Relaxed surfaces of HfGe (I41/amd)

Miller indices refer to the conventional cell with roughly a = 3.8 Å, c = 20.1 Å. A slab's termination, or an adsorbate's site, needn't be the most stable one. Unless it was free, the lattice is the bulk crystal's, which may come from another functional.

A (001) slab (8 Ge and 8 Hf atoms), relaxed in r2SCAN:
16
Lattice="3.8095 0 0 0 3.8095 0 0 0 33.1858" pbc="T T F"
Ge 0 2.857 7.418
Hf 1.905 0.952 7.958
Hf 0 2.857 10.183
Ge 1.905 0.952 10.647
Ge 1.905 2.857 12.508
Hf 0 0.952 12.984
Hf 1.905 2.857 15.201
Ge 0 0.952 15.669
Ge 1.905 0.952 17.516
Hf 0 2.857 17.985
Hf 1.905 0.952 20.202
Ge 0 2.857 20.678
Ge 0 0.952 22.539
Hf 1.905 2.857 23.003
Hf 0 0.952 25.228
Ge 1.905 2.857 25.767

A (110) slab (16 Ge and 16 Hf atoms), relaxed in r2SCAN:
32
Lattice="5.3875 0 0 -2.6938 9.9998 0 0 0 24.4281" pbc="T T F"
Ge 3.47 5.872 7.387
Ge 0.571 9.127 7.387
Hf 0.681 6.466 7.76
Hf -2.028 8.534 7.76
Ge 4.741 0.981 8.42
Ge 1.993 4.019 8.42
Hf 2.049 1.33 8.885
Hf -0.702 3.669 8.885
Hf 3.366 6.4 10.224
Hf 0.675 8.6 10.224
Ge 0.695 5.895 10.33
Ge -2.042 9.105 10.33
Hf 4.72 1.393 11.414
Hf 2.014 3.606 11.414
Ge 2.041 0.935 11.528
Ge -0.694 4.065 11.528
Ge 3.388 5.935 12.9
Ge 0.652 9.064 12.9
Hf 0.68 6.393 13.014
Hf -2.026 8.606 13.014
Ge 4.736 0.895 14.099
Ge 1.999 4.105 14.099
Hf 2.019 1.4 14.204
Hf -0.672 3.6 14.204
Hf 3.396 6.33 15.543
Hf 0.645 8.669 15.543
Ge 0.701 5.98 16.008
Ge -2.048 9.019 16.008
Hf 4.722 1.466 16.668
Hf 2.013 3.534 16.668
Ge 2.123 0.873 17.041
Ge -0.776 4.127 17.041

A (112) slab (16 Ge and 16 Hf atoms), relaxed in r2SCAN:
32
Lattice="5.3875 0 0 0 10.3563 0 0 0 23.6318" pbc="T T F"
Ge 4.632 1.059 7.35
Ge 3.449 6.237 7.35
Hf 2.011 1.476 7.859
Ge 2.039 4.155 7.91
Hf 0.683 6.654 7.859
Ge 0.655 9.333 7.91
Hf 4.724 3.657 8.271
Hf 3.357 8.835 8.271
Ge 1.995 0.283 10.194
Hf 4.712 0.804 10.192
Ge 0.699 5.462 10.194
Hf 3.37 5.982 10.192
Hf 2.013 2.95 10.722
Hf 0.681 8.128 10.722
Ge 4.696 3.386 10.942
Ge 3.385 8.564 10.942
Ge 3.385 4.868 12.69
Ge 4.696 10.047 12.69
Hf 2.013 0.126 12.909
Hf 0.681 5.304 12.909
Hf 4.712 2.273 13.44
Ge 1.995 2.793 13.438
Hf 3.37 7.451 13.44
Ge 0.699 7.971 13.438
Hf 3.357 4.597 15.361
Hf 4.724 9.775 15.361
Ge 0.655 4.099 15.722
Ge 2.039 9.278 15.722
Hf 2.011 1.6 15.773
Hf 0.683 6.778 15.773
Ge 4.632 2.017 16.282
Ge 3.449 7.196 16.282

A (001) slab (4 Ge and 4 Hf atoms), relaxed in r2SCAN:
8
Lattice="3.8095 0 0 0 3.8095 0 0 0 23.186" pbc="T T F"
Ge 0 2.857 7.436
Hf 1.905 0.952 7.951
Hf 0 2.857 10.203
Ge 1.905 0.952 10.644
Ge 1.905 2.857 12.542
Hf 0 0.952 12.983
Hf 1.905 2.857 15.235
Ge 0 0.952 15.75

A (001) slab with H added as an adsorbate (16 Ge, 1 H and 16 Hf atoms), relaxed in r2SCAN with the first 16 atoms held:
33
Lattice="7.6191 0 0 0 7.6191 0 0 0 23.186" pbc="T T F"
Ge 0 2.857 6.186
Ge 3.81 2.857 6.186
Ge 0 6.667 6.186
Ge 3.81 6.667 6.186
Hf 1.905 0.952 6.701
Hf 5.714 0.952 6.701
Hf 1.905 4.762 6.701
Hf 5.714 4.762 6.701
Hf 0 2.857 8.953
Hf 3.81 2.857 8.953
Hf 0 6.667 8.953
Hf 3.81 6.667 8.953
Ge 1.905 0.952 9.394
Ge 5.714 0.952 9.394
Ge 1.905 4.762 9.394
Ge 5.714 4.762 9.394
Ge 1.912 2.832 11.283
Ge 5.707 2.832 11.283
Ge 1.9 6.641 11.291
Ge 5.719 6.641 11.291
Hf 0 0.937 11.709
Hf 3.81 0.921 11.737
Hf 0 4.723 11.73
Hf 3.81 4.738 11.739
Hf 1.884 2.814 13.963
Hf 5.735 2.814 13.963
Hf 1.976 6.605 13.977
Hf 5.643 6.605 13.977
Ge 0 0.775 14.471
Ge 3.81 0.934 14.509
Ge 3.81 4.667 14.512
Ge 0 4.79 14.482
H 0 2.452 14.992

A (001) slab with H added as an adsorbate (16 Ge, 1 H and 16 Hf atoms), relaxed in r2SCAN with the first 16 atoms held:
33
Lattice="7.6191 0 0 0 7.6191 0 0 0 23.186" pbc="T T F"
Ge 0 2.857 6.186
Ge 3.81 2.857 6.186
Ge 0 6.667 6.186
Ge 3.81 6.667 6.186
Hf 1.905 0.952 6.701
Hf 5.714 0.952 6.701
Hf 1.905 4.762 6.701
Hf 5.714 4.762 6.701
Hf 0 2.857 8.953
Hf 3.81 2.857 8.953
Hf 0 6.667 8.953
Hf 3.81 6.667 8.953
Ge 1.905 0.952 9.394
Ge 5.714 0.952 9.394
Ge 1.905 4.762 9.394
Ge 5.714 4.762 9.394
Ge 1.908 2.849 11.297
Ge 5.72 2.85 11.265
Ge 1.907 6.67 11.264
Ge 5.722 6.671 11.297
Hf 3.818 0.945 11.736
Hf 0.004 4.766 11.72
Hf 3.82 4.766 11.724
Hf 0.014 0.956 11.76
Hf 5.633 2.848 13.926
Hf 1.919 6.556 13.928
Hf 1.889 2.819 14.001
Hf 5.684 6.616 14.003
Ge 3.785 0.884 14.497
Ge 7.583 0.889 14.505
Ge 3.785 4.712 14.508
Ge 7.573 4.704 14.49
H 0.92 1.814 15.505
